Relaxed surfaces of Ba4AgCu3S4F4 (P-42m)

Miller indices refer to the conventional cell with roughly a = 5.9 Å, c = 9.2 Å. A slab's termination, or an adsorbate's site, needn't be the most stable one. Unless it was free, the lattice is the bulk crystal's, which may come from another functional.

A (112) slab (4 Ag, 16 Ba, 12 Cu, 16 F and 16 S atoms), relaxed in r2SCAN with the first 32 atoms held:
64
Lattice="8.2955 0 0 0 12.3144 0 0 0 26.529" pbc="T T F"
Cu 2.074 1.966 10.965
Cu 6.222 1.966 10.965
F 2.074 8.123 10.965
F 6.222 8.123 10.965
Ba 2.073 5.543 11.42
Ba 6.223 5.543 11.42
S 1.96 11.869 11.573
S 6.336 11.869 11.573
S 4.148 3.058 11.806
S 0 2.904 11.975
Ba 0 9.305 12.045
Ba 4.148 9.307 12.043
Cu 0 0.569 12.498
Ag 4.148 0.569 12.498
F 0 6.726 12.498
F 4.148 6.726 12.498
F 2.074 5.329 14.031
F 6.222 5.329 14.031
Cu 2.074 11.486 14.031
Cu 6.222 11.486 14.031
Ba 2.075 2.749 14.485
Ba 6.22 2.749 14.485
S 2.188 9.075 14.639
S 6.108 9.075 14.639
S 0 0.264 14.871
S 4.148 0.11 15.04
Ba 0 6.513 15.108
Ba 4.148 6.511 15.11
F 0 3.932 15.564
F 4.148 3.932 15.564
Ag 0 10.089 15.564
Cu 4.148 10.089 15.564
F 2.054 10.931 7.823
F 6.241 10.931 7.823
Cu 2.775 4.318 8.281
Cu 5.521 4.318 8.281
S 4.148 6.005 8.395
Ba 2.04 8.395 8.421
Ba 6.255 8.395 8.421
S 2.101 2.254 8.576
S 6.195 2.254 8.576
Ag 0 3.767 8.68
Ba 4.148 12.053 8.827
S 0 6.178 8.934
Ba 0 12.211 8.944
F 4.148 9.506 9.379
F 0 9.613 9.393
Cu 4.148 2.794 9.618
Cu 2.041 8.937 17.126
Cu 6.255 8.937 17.126
F 2.085 2.521 17.15
F 6.211 2.521 17.15
Ba 2.08 12.227 17.673
Ba 6.216 12.227 17.673
S 1.968 6.147 17.832
S 6.327 6.147 17.832
S 4.148 9.835 17.905
Ba 0 3.692 18.099
Ba 4.148 3.716 18.09
Cu 0 7.376 18.115
S 0 9.641 18.135
Ag 4.148 7.372 18.299
F 0 1.149 18.699
F 4.148 1.193 18.709

A (110) slab (3 Ag, 12 Ba, 9 Cu, 12 F and 12 S atoms), relaxed in r2SCAN with the first 24 atoms held:
48
Lattice="8.2955 0 0 0 9.101 0 0 0 28.2459" pbc="T T F"
S 0 5.924 11.935
F 2.074 0 12.049
F 6.222 0 12.049
Ba 4.148 1.6 12.048
Cu 2.074 4.551 12.049
Cu 6.222 4.551 12.049
Ba 0 1.6 12.05
S 4.148 5.924 12.163
F 0 0 14.123
F 4.148 0 14.123
S 2.188 3.177 14.123
S 6.108 3.177 14.123
Ag 0 4.551 14.123
Cu 4.148 4.551 14.123
Ba 2.073 7.501 14.123
Ba 6.223 7.501 14.123
S 4.148 5.924 16.083
F 2.074 0 16.197
F 6.222 0 16.197
Ba 0 1.6 16.195
Ba 4.148 1.6 16.198
Cu 2.074 4.551 16.197
Cu 6.222 4.551 16.197
S 0 5.924 16.311
F 1.794 0.218 7.623
Ba 0.377 2.117 7.924
S 8.135 5.794 8.012
Cu 6.696 4.534 8.935
Ba 2.01 7.845 9.641
F 8.191 0.236 9.741
F 4.219 8.9 9.921
Cu 0.621 4.87 9.977
Ba 6.297 7.567 10.022
S 6.17 2.834 10.051
S 2.053 3.128 10.144
Ag 4.208 4.441 10.068
S 2.053 3.128 18.102
S 6.17 2.834 18.195
Ag 4.208 4.441 18.178
Ba 6.297 7.567 18.224
Cu 0.621 4.87 18.269
F 4.219 8.9 18.325
F 8.191 0.236 18.505
Ba 2.01 7.845 18.605
Cu 6.696 4.534 19.311
S 8.135 5.794 20.234
Ba 0.377 2.117 20.322
F 1.794 0.218 20.623

A (111) slab (3 Ag, 12 Ba, 9 Cu, 12 F and 12 S atoms), relaxed in r2SCAN with the first 16 atoms held:
48
Lattice="8.2955 0 0 4.1477 10.0016 0 0 0 26.4783" pbc="T T F"
S 6.336 9.453 11.674
S 10.255 9.453 11.674
Cu 4.148 0.701 12.244
Ag 8.295 0.701 12.244
F 6.222 5.701 12.244
F 10.369 5.701 12.244
Ba 4.148 7.158 12.906
Ba 8.295 7.157 12.909
Ba 2.073 3.385 13.467
Ba 6.223 3.385 13.467
F 4.148 4.841 14.131
F 8.295 4.841 14.131
Cu 6.222 9.842 14.131
Cu 10.369 9.842 14.131
S 4.148 1.137 14.596
S 8.295 1.043 14.804
S 1.841 1.355 8.147
S 6.454 1.355 8.147
Ag 4.148 1.975 8.215
F 6.211 7.35 8.396
F 10.38 7.35 8.396
Ba 8.295 8.738 8.968
Ba 4.148 8.817 8.999
Cu 8.295 2.064 9.283
Ba 6.209 5.039 9.732
Ba 10.382 5.039 9.732
F 8.295 6.486 10.234
F 4.148 6.487 10.262
Cu 2.393 1.348 10.377
Cu 5.903 1.348 10.377
S 4.148 2.874 11.074
S 8.295 3.18 11.162
S 6.123 7.599 15.256
S 10.468 7.599 15.256
Cu 4.148 9.033 15.91
Ag 8.295 9.153 16.016
F 2.065 4.019 16.152
F 6.23 4.019 16.152
Ba 4.148 5.428 16.659
Ba 8.295 5.509 16.681
Ba 2.018 1.667 17.38
Ba 6.278 1.667 17.38
Cu 6.192 8.369 17.541
Cu 10.399 8.369 17.541
F 4.148 3.006 17.941
F 8.295 3.121 17.974
S 4.148 9.088 18.23
S 8.295 8.441 18.425

A (101) slab (3 Ag, 12 Ba, 9 Cu, 12 F and 12 S atoms), relaxed in r2SCAN with the first 16 atoms held:
48
Lattice="5.8658 0 0 0 10.8276 0 0 0 29.1037" pbc="T T F"
S 1.547 0.963 12.83
Ba 4.4 6.611 12.887
F 0 4.472 13.251
F 2.933 4.472 13.251
Cu 0 9.886 13.251
Cu 2.933 9.886 13.251
Ba 4.4 2.333 13.616
S 1.547 7.981 13.672
S 4.319 10.289 15.16
Ba 1.466 5.023 15.35
F 0 2.883 15.717
F 2.933 2.883 15.717
Ag 0 8.297 15.717
Cu 2.933 8.297 15.717
Ba 1.466 0.743 16.083
S 4.319 6.305 16.273
S 1.392 3.895 8.036
Ba 4.269 9.768 8.014
F 2.949 7.653 8.198
S 1.289 0.128 8.315
F 5.657 7.694 8.259
Ba 4.338 5.458 8.527
Cu 0.054 2.223 8.715
Cu 2.521 1.962 8.836
S 4.246 2.433 10.194
Ba 1.42 8.043 10.182
Ag 0.364 0.446 10.684
F 2.963 6.023 10.734
F 5.775 6.005 10.726
Cu 3.148 0.589 11.089
Ba 1.453 3.97 11.174
S 4.349 9.448 11.298
Ba 4.393 3.374 17.808
S 1.561 8.664 17.765
Cu 5.754 6.792 18.13
Cu 3.062 6.822 18.152
F 0.044 1.318 18.264
F 2.877 1.309 18.255
S 1.496 5.009 18.582
Ba 4.4 10.053 18.718
S 4.375 7.164 20.124
Cu 3.079 5.083 20.205
Ba 1.465 1.695 20.456
Ag 0.004 4.893 20.527
F 0.092 10.359 20.739
F 2.836 10.369 20.731
Ba 1.472 8.28 20.872
S 4.124 3.322 21.14

A (100) slab (4 Ag, 16 Ba, 12 Cu, 16 F and 16 S atoms), relaxed in r2SCAN with the first 24 atoms held:
64
Lattice="9.101 0 0 0 11.7316 0 0 0 27.5316" pbc="T T F"
S 5.924 1.547 12.219
S 3.177 4.319 12.219
S 5.924 7.413 12.219
S 3.177 10.184 12.219
Ba 1.6 1.466 12.3
Ba 7.501 4.4 12.3
Ba 1.6 7.331 12.3
Ba 7.501 10.266 12.3
F 0 0 13.766
Ag 4.551 0 13.766
F 0 2.933 13.766
Cu 4.551 2.933 13.766
F 0 5.866 13.766
Ag 4.551 5.866 13.766
F 0 8.799 13.766
Cu 4.551 8.799 13.766
Ba 7.501 1.466 15.231
Ba 1.6 4.4 15.231
Ba 7.501 7.331 15.231
Ba 1.6 10.266 15.231
S 3.177 1.547 15.313
S 5.924 4.319 15.313
S 3.177 7.413 15.313
S 5.924 10.184 15.313
F 0.239 8.254 7.822
F 0.081 0.569 7.877
S 6.452 10.057 8.548
Ag 4.631 11.535 8.646
Cu 4.735 8.799 8.783
Ba 1.138 10.296 8.93
Ba 7.667 7.19 9.192
Ba 7.504 1.594 9.274
Ba 2.128 4.406 9.386
S 3.176 7.447 9.401
S 3.181 1.448 9.514
S 5.874 4.419 9.55
Cu 4.795 6.182 10.477
F 0.158 2.995 10.6
F 0.228 5.794 10.621
F 8.98 0.033 10.787
F 9.033 8.774 10.783
Cu 4.607 2.955 10.853
Cu 4.294 0.253 11.192
Cu 4.339 8.595 11.173
Cu 4.807 6.119 16.339
Cu 4.762 2.729 16.359
F 0.068 2.908 16.748
F 0.121 5.899 16.745
Cu 4.494 8.821 16.679
F 8.943 8.861 16.932
F 8.873 11.66 16.911
Cu 4.306 0.316 17.054
S 5.92 7.314 18.018
S 3.227 10.284 17.982
S 5.925 1.581 18.131
Ba 6.973 10.272 18.146
Ba 1.434 1.324 18.34
Ba 1.597 7.46 18.257
Ba 7.963 4.43 18.601
Cu 4.366 2.933 18.749
Ag 4.47 5.669 18.885
S 2.649 4.191 18.984
F 8.862 2.389 19.709
F 9.02 6.435 19.655
